Relaxed point defects in Sc3AlN2 (P63/mmc)

Each is one defect in a periodic cell, named by the atoms that it adds and removes. Nearby atoms may have rearranged, and its site needn't be the most stable one. Unless it was free, the lattice is the bulk crystal's, which may come from another functional.

One Al vacancy (Al17N36Sc54, net moment 0.7 μB), relaxed in r2SCAN:
107
Lattice="-9.5879 0 0 4.7939 -8.3033 0 0 0 19.712" pbc="T T T"
Sc -1.6 -8.302 0.006
Sc 1.6 -8.302 0.006
Sc -3.196 -5.538 0.006
Sc 0 -5.536 0.002
Sc 3.196 -5.538 0.006
Sc -4.794 -2.768 0.001
Sc -1.596 -2.767 0.006
Sc 1.596 -2.767 0.006
Sc 0 0 0.035
N 0 -7.381 1.332
N -4.794 -4.624 1.346
N -1.598 -4.613 1.332
N 1.598 -4.613 1.332
N -6.401 -1.84 1.346
N -3.187 -1.84 1.346
N -3.208 -7.388 1.377
N 3.208 -7.388 1.377
N 0 -1.832 1.377
Sc -1.592 -6.455 2.504
Sc 1.592 -6.455 2.504
Sc -4.794 -6.415 2.529
Sc -6.398 -3.694 2.501
Sc -3.19 -3.694 2.501
Sc 0 -3.697 2.504
Sc -7.952 -0.944 2.529
Sc -4.794 -0.916 2.501
Sc -1.636 -0.944 2.529
Al -1.468 -8.236 4.928
Al 1.468 -8.236 4.928
Al -3.072 -5.457 4.928
Al 0 -5.536 4.928
Al 3.072 -5.457 4.928
Al -1.605 -2.914 4.928
Al 1.605 -2.914 4.928
Al -4.794 -2.768 4.928
Sc -4.794 -6.415 7.327
Sc -7.952 -0.944 7.327
Sc -1.636 -0.944 7.327
Sc -1.592 -6.455 7.352
Sc 1.592 -6.455 7.352
Sc -6.398 -3.694 7.355
Sc -3.19 -3.694 7.355
Sc 0 -3.697 7.352
Sc -4.794 -0.916 7.355
N -3.208 -7.388 8.479
N 0 -7.381 8.524
N 3.208 -7.388 8.479
N -4.794 -4.624 8.51
N -1.598 -4.613 8.524
N 1.598 -4.613 8.524
N -6.401 -1.84 8.51
N -3.187 -1.84 8.51
N 0 -1.832 8.479
Sc 0 0 9.821
Sc -1.6 -8.302 9.85
Sc 1.6 -8.302 9.85
Sc -3.196 -5.538 9.85
Sc 0 -5.536 9.854
Sc 3.196 -5.538 9.85
Sc -4.794 -2.768 9.855
Sc -1.596 -2.767 9.85
Sc 1.596 -2.767 9.85
N -4.794 -6.459 11.179
N -1.6 -6.46 11.186
N 1.6 -6.46 11.186
N -6.392 -3.69 11.183
N -3.196 -3.69 11.183
N 0 -3.688 11.186
N -7.991 -0.922 11.179
N -4.794 -0.923 11.183
N -1.597 -0.922 11.179
Sc -3.198 -7.382 12.348
Sc 3.198 -7.382 12.348
Sc 0 -1.843 12.348
Sc 0 -7.381 12.354
Sc -4.794 -4.614 12.353
Sc -1.598 -4.613 12.354
Sc 1.598 -4.613 12.354
Sc -6.393 -1.845 12.353
Sc -3.195 -1.845 12.353
Al -1.603 -8.3 14.784
Al 1.603 -8.3 14.784
Al -3.195 -5.542 14.784
Al 0 -5.536 14.784
Al 3.195 -5.542 14.784
Al -4.794 -2.768 14.784
Al -1.592 -2.765 14.784
Al 1.592 -2.765 14.784
Al 0 0 14.784
Sc -3.198 -7.382 17.22
Sc 0 -7.381 17.214
Sc 3.198 -7.382 17.22
Sc -4.794 -4.614 17.215
Sc -1.598 -4.613 17.214
Sc 1.598 -4.613 17.214
Sc -6.393 -1.845 17.215
Sc -3.195 -1.845 17.215
Sc 0 -1.843 17.22
N -4.794 -6.459 18.389
N -1.6 -6.46 18.382
N 1.6 -6.46 18.382
N -6.392 -3.69 18.385
N -3.196 -3.69 18.385
N 0 -3.688 18.382
N -7.991 -0.922 18.389
N -4.794 -0.923 18.385
N -1.597 -0.922 18.389
